Relaxed structures from a DFT study of Ti on an outer site of S in free-standing monolayer TiS3

They can include metastable forms and reference structures, such as a clean host or a free molecule. Learned potentials proposed many of the starting structures, and made any amorphous part.

A slab (S143Ti49, charge +2), relaxed in HSE06:
192
Lattice="20.373 0 0 0 20.0266 0 0 0 22" pbc="T T F"
S 3.403 1.539 8.043
S 6.804 1.501 7.975
S 10.195 1.479 7.991
S 13.59 1.478 7.992
S 16.984 1.483 7.984
S 6.835 3.527 7.974
S 10.205 3.503 7.984
S 13.588 3.503 7.991
S 16.961 3.507 7.986
S 20.345 3.544 7.989
S 3.427 3.565 7.962
S 0.002 6.522 8.023
S 3.393 6.52 8.029
S 6.784 6.515 8.015
S 10.182 6.512 7.994
S 13.575 6.516 7.987
S 16.968 6.544 7.969
S 0.01 8.543 8.011
S 3.401 8.541 8.038
S 6.791 8.537 8.013
S 10.186 8.535 7.995
S 13.575 8.54 7.986
S 16.968 8.566 7.995
S 3.396 11.491 8.028
S 6.788 11.488 8.037
S 10.184 11.501 8.022
S 13.581 11.507 8.019
S 16.977 11.505 8.028
S 20.366 11.493 8.033
S 6.778 13.509 8.036
S 10.178 13.523 8.022
S 13.582 13.529 8.019
S 16.988 13.526 8.032
S 3.414 16.473 8.004
S 6.796 16.471 8.032
S 10.185 16.488 8.019
S 13.578 16.492 8.018
S 16.966 16.472 8.039
S 20.347 16.477 8.009
S 6.757 18.493 8.029
S 10.172 18.512 8.011
S 13.584 18.515 8.013
S 16.998 18.494 8.019
S 0.031 1.519 8.054
S 0.009 13.514 8.056
S 3.389 13.512 8.066
S 0.043 18.499 8.12
S 3.342 18.493 8.138
Ti 5.166 2.553 9.445
Ti 8.522 2.5 9.477
Ti 11.889 2.493 9.475
Ti 15.257 2.492 9.483
Ti 18.622 2.506 9.458
Ti 1.717 2.643 9.453
Ti 1.704 7.529 9.51
Ti 5.105 7.527 9.51
Ti 8.498 7.523 9.486
Ti 11.881 7.524 9.476
Ti 15.261 7.537 9.471
Ti 18.65 7.551 9.469
Ti 1.696 12.478 9.528
Ti 5.095 12.489 9.529
Ti 8.491 12.504 9.511
Ti 11.882 12.514 9.502
Ti 15.273 12.516 9.506
Ti 18.67 12.503 9.523
Ti 1.684 17.342 9.541
Ti 5.112 17.462 9.521
Ti 8.497 17.495 9.505
Ti 11.881 17.506 9.497
Ti 15.265 17.502 9.505
Ti 18.651 17.477 9.524
S 18.569 5.034 10.3
S 18.599 0.006 10.351
S 1.697 5.05 10.412
S 5.132 5.05 10.383
S 8.521 5.005 10.361
S 11.895 5.002 10.359
S 15.263 5.006 10.356
S 1.697 9.992 10.431
S 5.092 9.998 10.426
S 8.491 10.009 10.405
S 11.883 10.014 10.393
S 15.273 10.018 10.395
S 18.673 10.011 10.412
S 1.693 14.95 10.434
S 5.094 14.979 10.431
S 8.488 15.007 10.413
S 11.882 15.016 10.405
S 15.276 15.015 10.412
S 18.675 15 10.43
S 5.123 20.023 10.365
S 8.484 20.019 10.379
S 11.877 20.02 10.377
S 15.265 20.021 10.387
S 1.721 0.274 10.559
S 6.804 2.498 11.232
S 10.196 2.497 11.24
S 13.585 2.498 11.244
S 16.984 2.503 11.246
S 3.486 2.736 11.233
S 10.198 7.509 11.244
S 13.58 7.51 11.238
S 16.958 7.518 11.234
S -0.002 2.685 11.302
S 3.4 7.49 11.293
S 6.812 7.513 11.261
S 20.358 7.518 11.258
S -0.002 12.49 11.294
S 3.392 12.479 11.298
S 6.797 12.498 11.282
S 10.189 12.51 11.268
S 13.578 12.514 11.266
S 16.968 12.509 11.274
S 3.376 17.387 11.304
S 0.021 17.467 11.3
S 6.794 17.504 11.274
S 10.185 17.518 11.262
S 13.576 17.519 11.263
S 16.969 17.516 11.276
Ti 20.193 5.098 12
Ti 10.195 0.005 12.141
Ti 13.563 0.001 12.145
Ti 6.86 5.046 12.126
Ti 10.214 5.019 12.128
Ti 13.568 5.008 12.126
Ti 16.91 5.017 12.122
Ti 3.562 19.664 12.097
Ti 20.194 19.851 12.093
Ti 3.473 5.017 12.2
Ti 3.399 9.983 12.197
Ti 6.803 10.002 12.177
Ti 10.193 10.01 12.16
Ti 13.576 10.013 12.155
Ti 16.965 10.013 12.164
Ti 20.366 10.003 12.191
Ti 3.398 14.942 12.213
Ti 6.801 14.983 12.182
Ti 10.19 15.007 12.17
Ti 13.575 15.011 12.169
Ti 16.965 15 12.18
Ti 20.366 14.973 12.207
Ti 6.833 20.003 12.151
Ti 16.926 20.01 12.165
Ti 1.804 1.779 12.535
S 4.985 0.935 13.588
S 8.454 1.004 13.645
S 11.867 1.014 13.637
S 15.268 1.007 13.644
S 18.7 0.981 13.625
S 5.3 3.982 13.598
S 8.571 3.996 13.598
S 11.919 3.997 13.616
S 15.299 3.997 13.623
S 18.741 4.052 13.608
S 8.5 6.018 13.642
S 11.878 6.02 13.62
S 15.235 6.021 13.614
S 18.581 6.065 13.576
S 1.699 8.938 13.644
S 8.508 8.989 13.648
S 11.891 8.995 13.64
S 15.276 8.995 13.64
S 11.883 11.018 13.645
S 15.269 11.017 13.648
S 18.656 11.026 13.646
S 8.531 19.008 13.621
S 11.877 19.017 13.624
S 15.231 19.01 13.634
S 1.564 5.695 13.663
S 5.08 5.989 13.7
S 5.116 8.97 13.657
S 18.668 9.005 13.674
S 1.688 10.964 13.7
S 5.093 10.991 13.677
S 8.494 11.011 13.657
S 1.69 13.998 13.72
S 5.119 13.961 13.683
S 8.506 13.989 13.659
S 11.885 14.001 13.653
S 15.266 13.997 13.657
S 18.654 13.99 13.684
S 1.697 16.024 13.654
S 5.085 15.982 13.67
S 8.482 16.011 13.662
S 11.88 16.024 13.656
S 15.277 16.02 13.66
S 18.675 16.012 13.661
S 5.201 18.947 13.734
S 18.582 18.984 13.715
S 1.718 19.814 13.706
S 2.15 3.762 14.038

A slab (S143Ti49, charge +1, net moment 1 μB), relaxed in HSE06:
192
Lattice="20.373 0 0 0 20.0266 0 0 0 22" pbc="T T F"
S 3.448 3.558 7.99
S 20.32 3.556 7.994
S 0.016 1.538 8.094
S 3.383 1.541 8.093
S 6.785 1.506 8.07
S 10.184 1.483 8.094
S 13.586 1.483 8.094
S 16.985 1.505 8.069
S 6.839 3.528 8.08
S 10.197 3.506 8.099
S 13.573 3.506 8.099
S 16.931 3.528 8.083
S 6.787 6.524 8.106
S 10.187 6.505 8.107
S 13.586 6.504 8.108
S 16.986 6.519 8.112
S 0.001 8.535 8.135
S 3.393 8.536 8.13
S 6.799 8.547 8.12
S 10.192 8.529 8.11
S 13.582 8.528 8.112
S 16.973 8.542 8.124
S 3.398 11.489 8.147
S 6.789 11.497 8.142
S 10.186 11.499 8.132
S 13.583 11.498 8.132
S 16.98 11.494 8.143
S 20.371 11.488 8.147
S 6.782 13.52 8.147
S 10.184 13.522 8.132
S 13.586 13.521 8.132
S 16.987 13.517 8.147
S 3.41 16.478 8.126
S 6.791 16.481 8.141
S 10.185 16.492 8.124
S 13.582 16.491 8.124
S 16.976 16.479 8.14
S 20.359 16.477 8.126
S 6.76 18.505 8.141
S 10.176 18.517 8.118
S 13.591 18.516 8.118
S 17.007 18.503 8.138
S 0.012 6.512 8.156
S 3.386 6.514 8.155
S 0.005 13.511 8.169
S 3.389 13.512 8.168
S 0.049 18.5 8.237
S 3.346 18.501 8.241
Ti 5.102 2.557 9.521
Ti 18.668 2.552 9.523
Ti 8.494 2.498 9.585
Ti 11.885 2.491 9.582
Ti 15.275 2.497 9.585
Ti 1.699 2.663 9.568
Ti 1.698 7.532 9.634
Ti 5.107 7.536 9.604
Ti 8.498 7.52 9.595
Ti 11.886 7.512 9.594
Ti 15.274 7.517 9.598
Ti 18.666 7.531 9.611
Ti 1.697 12.48 9.641
Ti 5.097 12.498 9.638
Ti 8.493 12.508 9.621
Ti 11.885 12.51 9.615
Ti 15.276 12.506 9.622
Ti 18.671 12.496 9.639
Ti 5.108 17.478 9.636
Ti 8.495 17.503 9.613
Ti 11.884 17.509 9.603
Ti 15.272 17.502 9.611
Ti 18.659 17.478 9.634
Ti 1.697 17.357 9.659
S 8.498 5.01 10.476
S 11.885 5.003 10.476
S 15.272 5.009 10.478
S 1.696 5.064 10.53
S 5.13 5.059 10.464
S 18.648 5.053 10.475
S 1.698 10.001 10.543
S 5.095 10.01 10.529
S 8.493 10.012 10.512
S 11.885 10.011 10.506
S 15.278 10.011 10.514
S 18.675 10.008 10.532
S 1.697 14.95 10.548
S 5.092 14.986 10.541
S 8.489 15.008 10.519
S 11.884 15.013 10.511
S 15.279 15.008 10.519
S 18.676 14.986 10.541
S 5.116 20.011 10.471
S 8.486 20.015 10.485
S 11.884 20.015 10.48
S 15.281 20.013 10.484
S 18.649 20.009 10.466
S 1.703 0.224 10.66
S 6.804 2.502 11.327
S 10.194 2.497 11.342
S 13.576 2.496 11.342
S 16.965 2.499 11.328
S 3.519 2.717 11.331
S 20.253 2.704 11.336
S 3.412 7.519 11.385
S 6.808 7.516 11.362
S 10.192 7.507 11.355
S 13.578 7.506 11.357
S 16.963 7.513 11.367
S 20.361 7.515 11.391
S 0 12.488 11.407
S 3.396 12.488 11.406
S 6.8 12.504 11.388
S 10.19 12.511 11.377
S 13.578 12.51 11.377
S 16.969 12.503 11.389
S 0.02 17.415 11.419
S 3.374 17.408 11.421
S 6.796 17.505 11.382
S 10.188 17.516 11.366
S 13.58 17.516 11.366
S 16.972 17.504 11.381
Ti 10.197 0.007 12.241
Ti 13.573 0.006 12.241
Ti 3.475 5.04 12.229
Ti 6.831 5.017 12.24
Ti 10.199 5.005 12.237
Ti 13.571 5.006 12.238
Ti 16.941 5.019 12.242
Ti 3.543 19.722 12.222
Ti 20.227 19.737 12.215
Ti 20.306 5.031 12.251
Ti 3.403 9.999 12.299
Ti 6.803 10.005 12.279
Ti 10.192 10.007 12.267
Ti 13.577 10.006 12.268
Ti 16.967 10.005 12.281
Ti 20.367 9.997 12.301
Ti 3.4 14.955 12.321
Ti 6.802 14.992 12.286
Ti 10.191 15.012 12.273
Ti 13.577 15.011 12.273
Ti 16.966 14.993 12.286
Ti 20.367 14.957 12.321
Ti 6.825 20.004 12.252
Ti 16.944 20.004 12.25
Ti 1.704 1.84 12.481
S 5.029 0.949 13.692
S 18.739 0.949 13.693
S 8.471 1.007 13.738
S 11.885 1.016 13.736
S 15.299 1.007 13.737
S 5.123 4.008 13.731
S 8.501 3.986 13.718
S 11.881 3.99 13.725
S 15.257 3.985 13.717
S 18.616 3.999 13.731
S 1.718 5.886 13.729
S 5.136 6.031 13.734
S 8.513 6.011 13.735
S 11.887 6.014 13.727
S 15.265 6.01 13.74
S 18.653 6.022 13.75
S 8.532 19.01 13.726
S 11.884 19.017 13.722
S 15.238 19.009 13.726
S 1.697 8.96 13.763
S 5.106 8.991 13.777
S 8.499 8.988 13.754
S 11.884 8.991 13.752
S 15.268 8.988 13.755
S 18.66 8.987 13.775
S 1.7 10.986 13.801
S 5.106 11.014 13.77
S 8.499 11.012 13.763
S 11.885 11.015 13.755
S 15.271 11.012 13.765
S 18.666 11.01 13.775
S 1.697 13.999 13.838
S 5.12 13.974 13.795
S 8.507 13.994 13.764
S 11.884 14.002 13.757
S 15.262 13.994 13.764
S 18.648 13.973 13.793
S 1.697 16.026 13.765
S 5.091 15.997 13.774
S 8.488 16.018 13.767
S 11.884 16.027 13.76
S 15.28 16.018 13.767
S 18.677 15.996 13.776
S 5.195 18.958 13.846
S 18.579 18.957 13.838
S 1.697 19.95 13.827
S 1.656 3.859 14.01

A slab (S143Ti49, charge +1, net moment 3 μB), relaxed in HSE06:
192
Lattice="20.373 0 0 0 20.0266 0 0 0 22" pbc="T T F"
S 6.785 1.514 8.145
S 16.984 1.514 8.145
S 3.427 3.567 8.1
S 20.342 3.567 8.1
S 0.018 1.543 8.199
S 3.377 1.543 8.198
S 10.183 1.489 8.169
S 13.586 1.489 8.169
S 6.826 3.539 8.16
S 10.193 3.513 8.172
S 13.576 3.513 8.172
S 16.942 3.539 8.16
S 0.004 6.521 8.188
S 3.392 6.521 8.188
S 6.789 6.512 8.173
S 10.186 6.499 8.175
S 13.583 6.499 8.175
S 16.98 6.512 8.173
S 3.403 8.544 8.164
S 6.805 8.536 8.174
S 10.191 8.523 8.176
S 13.577 8.523 8.176
S 16.964 8.536 8.174
S 20.365 8.544 8.164
S 3.399 11.493 8.181
S 6.793 11.492 8.184
S 10.187 11.494 8.181
S 13.581 11.494 8.181
S 16.976 11.492 8.185
S 20.37 11.493 8.181
S 0.002 13.515 8.198
S 3.394 13.515 8.198
S 6.79 13.515 8.186
S 10.186 13.518 8.181
S 13.582 13.518 8.181
S 16.979 13.515 8.186
S 3.406 16.481 8.168
S 6.796 16.481 8.182
S 10.188 16.495 8.175
S 13.581 16.495 8.175
S 16.973 16.481 8.182
S 20.362 16.481 8.168
S 6.773 18.506 8.185
S 10.181 18.519 8.172
S 13.588 18.519 8.172
S 16.996 18.506 8.184
S 0.036 18.505 8.264
S 3.36 18.505 8.264
Ti 5.13 2.559 9.614
Ti 18.638 2.559 9.614
Ti 1.698 2.668 9.614
Ti 8.501 2.506 9.659
Ti 11.884 2.499 9.656
Ti 15.267 2.506 9.659
Ti 1.698 7.547 9.66
Ti 5.101 7.535 9.657
Ti 8.494 7.514 9.661
Ti 11.884 7.508 9.661
Ti 15.275 7.514 9.661
Ti 18.668 7.535 9.657
Ti 1.698 12.488 9.672
Ti 5.098 12.498 9.673
Ti 8.493 12.503 9.667
Ti 11.884 12.506 9.666
Ti 15.276 12.503 9.667
Ti 18.671 12.498 9.674
Ti 1.698 17.387 9.692
Ti 5.113 17.477 9.671
Ti 8.499 17.502 9.663
Ti 11.884 17.509 9.658
Ti 15.27 17.502 9.663
Ti 18.655 17.477 9.671
S 5.128 20.018 10.516
S 8.488 20.021 10.545
S 11.884 20.02 10.543
S 15.28 20.021 10.545
S 18.64 20.018 10.516
S 5.106 5.046 10.556
S 8.496 5.004 10.554
S 11.884 5 10.553
S 15.273 5.004 10.554
S 18.662 5.046 10.556
S 1.698 5.072 10.552
S 1.698 10.009 10.569
S 5.095 10.013 10.571
S 8.493 10.009 10.565
S 11.884 10.008 10.563
S 15.276 10.009 10.565
S 18.673 10.013 10.571
S 1.698 14.962 10.58
S 5.097 14.989 10.576
S 8.492 15.01 10.564
S 11.884 15.015 10.561
S 15.277 15.01 10.564
S 18.672 14.989 10.576
S 1.698 0.179 10.679
S 6.784 2.498 11.406
S 10.187 2.496 11.417
S 13.582 2.496 11.417
S 16.985 2.498 11.406
S 3.453 2.723 11.38
S 20.316 2.722 11.38
S 3.403 7.53 11.418
S 6.797 7.514 11.42
S 10.188 7.505 11.42
S 13.58 7.505 11.42
S 16.972 7.514 11.42
S 20.366 7.53 11.418
S -0.001 12.496 11.435
S 3.396 12.496 11.435
S 6.797 12.505 11.429
S 10.189 12.511 11.426
S 13.579 12.511 11.426
S 16.971 12.505 11.43
S 6.795 17.505 11.426
S 10.188 17.518 11.419
S 13.581 17.518 11.419
S 16.973 17.505 11.426
S 0.014 17.405 11.451
S 3.382 17.404 11.451
Ti 20.221 19.706 12.25
Ti 10.196 0.007 12.305
Ti 13.573 0.007 12.305
Ti 6.795 5.022 12.312
Ti 10.189 5.01 12.313
Ti 13.579 5.01 12.313
Ti 16.974 5.022 12.312
Ti 0.005 9.998 12.34
Ti 3.391 9.998 12.34
Ti 6.794 10.005 12.327
Ti 10.189 10.007 12.323
Ti 13.58 10.007 12.323
Ti 16.974 10.005 12.327
Ti 6.8 14.99 12.327
Ti 10.19 15.01 12.321
Ti 13.578 15.01 12.321
Ti 16.968 14.99 12.327
Ti 3.548 19.705 12.25
Ti 6.825 20.003 12.311
Ti 16.944 20.003 12.311
Ti 0.019 5.052 12.363
Ti 3.377 5.052 12.363
Ti 3.398 14.954 12.355
Ti 20.37 14.954 12.355
Ti 1.698 1.803 12.621
S 5.003 0.938 13.743
S 18.765 0.938 13.743
S 1.698 6.18 13.695
S 8.463 1.002 13.803
S 11.884 1.013 13.801
S 15.305 1.003 13.803
S 5.115 4.005 13.804
S 8.494 3.991 13.789
S 11.884 3.994 13.798
S 15.275 3.991 13.789
S 18.653 4.004 13.804
S 5.106 6.026 13.821
S 8.494 6.014 13.805
S 11.884 6.017 13.8
S 15.275 6.014 13.805
S 18.663 6.026 13.821
S 1.698 8.984 13.831
S 5.103 8.986 13.811
S 8.495 8.991 13.806
S 11.884 8.994 13.808
S 15.274 8.991 13.806
S 18.666 8.986 13.811
S 1.698 11.035 13.787
S 5.093 11.009 13.819
S 8.491 11.015 13.813
S 11.884 11.018 13.81
S 15.278 11.015 13.813
S 18.675 11.009 13.819
S 5.118 13.968 13.827
S 8.504 13.992 13.808
S 11.884 14 13.805
S 15.265 13.992 13.808
S 18.65 13.968 13.827
S 1.698 16.037 13.789
S 5.086 15.99 13.817
S 8.484 16.015 13.812
S 11.884 16.024 13.809
S 15.284 16.015 13.812
S 18.682 15.99 13.817
S 8.53 19.005 13.782
S 11.884 19.015 13.783
S 15.239 19.005 13.782
S 1.698 19.827 13.845
S 1.698 3.797 13.9
S 1.698 14.009 13.883
S 5.195 18.948 13.883
S 18.574 18.948 13.883

A slab (S143Ti49, charge +1, net moment 1 μB), relaxed in HSE06:
192
Lattice="20.373 0 0 0 20.0266 0 0 0 22" pbc="T T F"
S 3.427 3.567 8.11
S 20.342 3.567 8.109
S 0.017 1.544 8.208
S 3.377 1.543 8.208
S 6.784 1.515 8.154
S 10.183 1.49 8.177
S 13.585 1.49 8.177
S 16.984 1.515 8.153
S 6.825 3.54 8.169
S 10.192 3.514 8.18
S 13.576 3.514 8.18
S 16.943 3.54 8.169
S 0.003 6.521 8.196
S 3.392 6.521 8.195
S 6.789 6.512 8.181
S 10.186 6.499 8.182
S 13.582 6.499 8.182
S 16.979 6.512 8.18
S 3.404 8.544 8.171
S 6.804 8.535 8.181
S 10.191 8.522 8.183
S 13.577 8.522 8.183
S 16.964 8.535 8.181
S 20.365 8.544 8.171
S 3.399 11.492 8.185
S 6.793 11.491 8.191
S 10.188 11.494 8.187
S 13.581 11.494 8.187
S 16.975 11.491 8.19
S 20.369 11.492 8.185
S 0.001 13.515 8.203
S 3.394 13.515 8.203
S 6.79 13.514 8.191
S 10.186 13.517 8.187
S 13.582 13.517 8.187
S 16.979 13.514 8.191
S 3.41 16.479 8.167
S 6.798 16.48 8.187
S 10.189 16.495 8.181
S 13.58 16.495 8.181
S 16.97 16.48 8.187
S 20.359 16.479 8.167
S 6.772 18.505 8.189
S 10.181 18.52 8.178
S 13.588 18.52 8.178
S 16.997 18.505 8.189
S 0.038 18.503 8.271
S 3.358 18.503 8.271
Ti 5.13 2.558 9.624
Ti 18.638 2.559 9.623
Ti 1.698 2.669 9.622
Ti 8.501 2.507 9.667
Ti 11.884 2.5 9.663
Ti 15.267 2.507 9.667
Ti 1.698 7.548 9.666
Ti 5.1 7.535 9.665
Ti 8.493 7.514 9.668
Ti 11.884 7.508 9.669
Ti 15.275 7.514 9.668
Ti 18.668 7.535 9.665
Ti 1.698 12.486 9.676
Ti 5.098 12.498 9.679
Ti 8.493 12.503 9.673
Ti 11.884 12.505 9.672
Ti 15.275 12.503 9.673
Ti 18.67 12.498 9.679
Ti 1.698 17.375 9.693
Ti 5.114 17.475 9.676
Ti 8.499 17.502 9.669
Ti 11.884 17.51 9.665
Ti 15.269 17.502 9.669
Ti 18.655 17.475 9.676
S 5.131 20.018 10.521
S 11.884 20.02 10.55
S 18.638 20.018 10.521
S 5.105 5.045 10.566
S 8.495 5.004 10.563
S 11.884 5 10.561
S 15.273 5.004 10.563
S 18.663 5.046 10.566
S 1.698 5.073 10.559
S 1.698 10.01 10.575
S 5.095 10.013 10.577
S 8.493 10.009 10.572
S 11.884 10.008 10.57
S 15.276 10.009 10.572
S 18.673 10.013 10.577
S 1.698 14.958 10.583
S 5.097 14.989 10.581
S 8.492 15.009 10.57
S 11.884 15.015 10.567
S 15.276 15.009 10.57
S 18.671 14.989 10.581
S 8.489 20.021 10.552
S 15.28 20.021 10.552
S 1.697 0.194 10.687
S 6.783 2.498 11.414
S 10.186 2.496 11.424
S 13.582 2.496 11.424
S 16.985 2.498 11.414
S 3.449 2.723 11.391
S 20.318 2.725 11.39
S 3.402 7.532 11.425
S 6.797 7.514 11.428
S 10.188 7.506 11.428
S 13.58 7.506 11.428
S 16.972 7.514 11.428
S 20.367 7.532 11.425
S -0.001 12.496 11.44
S 3.396 12.496 11.44
S 6.797 12.505 11.435
S 10.189 12.511 11.432
S 13.579 12.511 11.432
S 16.971 12.505 11.435
S 6.795 17.505 11.431
S 10.188 17.518 11.425
S 13.581 17.518 11.425
S 16.973 17.505 11.431
S 0.015 17.403 11.453
S 3.38 17.404 11.453
Ti 10.196 0.006 12.311
Ti 13.572 0.007 12.311
Ti 6.793 5.023 12.321
Ti 10.189 5.01 12.321
Ti 13.579 5.01 12.321
Ti 16.975 5.023 12.321
Ti 0.005 9.999 12.346
Ti 3.39 9.999 12.346
Ti 6.794 10.006 12.334
Ti 10.188 10.007 12.33
Ti 13.58 10.007 12.33
Ti 16.974 10.006 12.334
Ti 6.8 14.99 12.333
Ti 10.19 15.009 12.327
Ti 13.578 15.009 12.327
Ti 16.968 14.99 12.333
Ti 3.553 19.708 12.254
Ti 20.215 19.705 12.255
Ti 6.826 20.003 12.318
Ti 16.942 20.003 12.318
Ti 0.022 5.056 12.374
Ti 3.373 5.055 12.374
Ti 3.398 14.955 12.359
Ti 20.37 14.954 12.359
Ti 1.696 1.786 12.63
S 1.698 6.202 13.696
S 5.006 0.939 13.751
S 18.763 0.939 13.75
S 8.464 1.002 13.81
S 11.884 1.013 13.808
S 15.304 1.002 13.81
S 5.113 4.006 13.814
S 8.493 3.992 13.797
S 11.884 3.994 13.806
S 15.275 3.992 13.797
S 18.655 4.006 13.813
S 5.106 6.027 13.831
S 8.494 6.015 13.813
S 11.884 6.017 13.808
S 15.274 6.015 13.813
S 18.662 6.027 13.83
S 1.698 8.988 13.839
S 5.102 8.988 13.818
S 8.494 8.992 13.814
S 11.884 8.995 13.815
S 15.274 8.992 13.813
S 18.666 8.988 13.818
S 1.698 11.04 13.791
S 5.093 11.01 13.825
S 8.491 11.015 13.82
S 11.884 11.019 13.816
S 15.278 11.015 13.82
S 18.675 11.01 13.825
S 5.118 13.969 13.832
S 8.503 13.992 13.814
S 11.884 14 13.811
S 15.265 13.992 13.814
S 18.651 13.969 13.832
S 1.698 16.038 13.791
S 5.085 15.992 13.82
S 8.484 16.015 13.818
S 11.884 16.024 13.815
S 15.285 16.015 13.818
S 18.683 15.991 13.82
S 8.53 19.005 13.789
S 11.884 19.014 13.789
S 15.238 19.005 13.789
S 1.698 3.793 13.891
S 1.698 14.011 13.887
S 5.196 18.948 13.889
S 18.572 18.948 13.89
S 1.698 19.822 13.851

A slab (S143Ti49, charge +1, net moment 1 μB), relaxed in HSE06:
192
Lattice="20.373 0 0 0 20.0266 0 0 0 22" pbc="T T F"
S 6.8 1.511 8.143
S 16.973 1.509 8.145
S 3.429 3.562 8.112
S 20.339 3.558 8.118
S 3.415 16.48 8.142
S 20.352 16.478 8.144
S 0.007 1.532 8.194
S 3.394 1.535 8.192
S 10.188 1.49 8.167
S 13.583 1.49 8.167
S 6.825 3.537 8.155
S 10.194 3.515 8.167
S 13.579 3.516 8.168
S 16.949 3.535 8.161
S 0.002 6.516 8.184
S 3.392 6.517 8.184
S 6.79 6.508 8.172
S 10.186 6.499 8.172
S 13.582 6.498 8.173
S 16.979 6.507 8.174
S 3.4 8.539 8.165
S 6.801 8.532 8.17
S 10.19 8.522 8.172
S 13.579 8.522 8.173
S 16.968 8.53 8.172
S 20.366 8.538 8.166
S 3.399 11.491 8.17
S 6.793 11.488 8.18
S 10.187 11.493 8.174
S 13.581 11.492 8.175
S 16.974 11.488 8.18
S 20.368 11.489 8.172
S 0.001 13.512 8.188
S 3.393 13.514 8.19
S 6.788 13.511 8.175
S 10.186 13.516 8.174
S 13.582 13.516 8.174
S 16.98 13.511 8.175
S 6.804 16.476 8.173
S 10.19 16.494 8.167
S 13.578 16.493 8.167
S 16.963 16.476 8.173
S 0.036 18.502 8.244
S 6.774 18.5 8.167
S 10.181 18.518 8.163
S 13.585 18.518 8.163
S 16.992 18.5 8.165
S 3.357 18.503 8.251
Ti 5.147 2.544 9.613
Ti 18.625 2.536 9.619
Ti 1.7 2.644 9.588
Ti 8.509 2.508 9.656
Ti 11.885 2.502 9.654
Ti 15.261 2.507 9.657
Ti 1.697 7.539 9.659
Ti 5.099 7.531 9.656
Ti 8.493 7.514 9.658
Ti 11.884 7.509 9.659
Ti 15.275 7.513 9.659
Ti 18.669 7.528 9.659
Ti 1.697 12.486 9.662
Ti 5.096 12.497 9.665
Ti 8.492 12.503 9.66
Ti 11.884 12.505 9.659
Ti 15.276 12.503 9.661
Ti 18.671 12.497 9.665
Ti 1.695 17.373 9.67
Ti 5.114 17.474 9.657
Ti 8.5 17.501 9.654
Ti 11.884 17.508 9.651
Ti 15.268 17.501 9.653
Ti 18.653 17.476 9.656
S 5.158 20.021 10.499
S 8.497 20.022 10.54
S 11.885 20.021 10.538
S 15.271 20.021 10.539
S 18.608 20.021 10.495
S 5.105 5.038 10.556
S 8.496 5.004 10.552
S 11.884 5 10.551
S 15.273 5.003 10.553
S 18.666 5.033 10.561
S 1.695 5.057 10.551
S 1.697 10.006 10.564
S 5.094 10.01 10.566
S 8.492 10.008 10.56
S 11.884 10.007 10.558
S 15.277 10.008 10.561
S 18.674 10.01 10.566
S 1.696 14.962 10.56
S 5.096 14.991 10.562
S 8.492 15.009 10.555
S 11.884 15.013 10.553
S 15.276 15.009 10.555
S 18.671 14.994 10.562
S 1.704 0.217 10.655
S 6.784 2.499 11.405
S 10.187 2.498 11.415
S 13.583 2.498 11.415
S 16.987 2.497 11.408
S 3.443 2.71 11.387
S 20.338 2.693 11.4
S 3.401 7.524 11.416
S 6.796 7.512 11.417
S 10.188 7.505 11.417
S 13.58 7.505 11.418
S 16.972 7.511 11.419
S 20.368 7.524 11.418
S -0.001 12.499 11.426
S 3.395 12.498 11.425
S 6.795 12.505 11.421
S 10.188 12.51 11.419
S 13.58 12.51 11.419
S 16.972 12.506 11.422
S 0.016 17.434 11.426
S 3.376 17.418 11.425
S 6.795 17.506 11.415
S 10.188 17.516 11.411
S 13.58 17.516 11.411
S 16.973 17.507 11.414
Ti 3.568 19.741 12.236
Ti 20.208 19.775 12.23
Ti 10.198 0.004 12.299
Ti 13.572 0.003 12.3
Ti 6.795 5.021 12.311
Ti 10.189 5.01 12.311
Ti 13.579 5.01 12.312
Ti 16.973 5.021 12.313
Ti 0.005 10.001 12.334
Ti 3.39 10.001 12.334
Ti 6.793 10.007 12.322
Ti 10.188 10.008 12.318
Ti 13.58 10.008 12.319
Ti 16.975 10.007 12.322
Ti -0.002 14.971 12.336
Ti 3.395 14.967 12.336
Ti 6.798 14.994 12.316
Ti 10.189 15.009 12.314
Ti 13.578 15.009 12.314
Ti 16.97 14.995 12.316
Ti 6.832 20.005 12.308
Ti 16.939 20.004 12.307
Ti 0.019 5.043 12.369
Ti 3.374 5.044 12.364
Ti 1.721 1.76 12.642
S 5.022 0.954 13.748
S 1.702 6.179 13.692
S 8.473 1.001 13.801
S 11.884 1.009 13.797
S 15.295 1 13.799
S 18.741 0.956 13.751
S 5.112 4.007 13.809
S 8.492 3.991 13.787
S 11.883 3.993 13.796
S 15.272 3.992 13.789
S 18.647 4.005 13.81
S 5.105 6.028 13.814
S 8.493 6.014 13.804
S 11.884 6.017 13.799
S 15.276 6.015 13.804
S 18.665 6.025 13.82
S 1.698 8.991 13.827
S 5.101 8.992 13.809
S 8.493 8.993 13.801
S 11.884 8.996 13.803
S 15.275 8.993 13.802
S 18.667 8.991 13.809
S 1.697 11.041 13.781
S 5.093 11.015 13.81
S 8.49 11.016 13.808
S 11.884 11.019 13.804
S 15.278 11.016 13.808
S 18.675 11.014 13.811
S 5.111 13.98 13.814
S 8.5 13.993 13.799
S 11.884 14 13.798
S 15.269 13.993 13.799
S 18.657 13.981 13.812
S 5.083 16.002 13.797
S 8.482 16.016 13.803
S 11.883 16.024 13.801
S 15.284 16.017 13.802
S 18.682 16.003 13.8
S 1.697 16.054 13.768
S 8.537 19.003 13.778
S 11.886 19.011 13.778
S 15.237 19.002 13.778
S 1.697 19.796 13.837
S 1.679 3.778 13.888
S 1.696 14.026 13.865
S 5.207 18.961 13.878
S 18.575 18.962 13.864
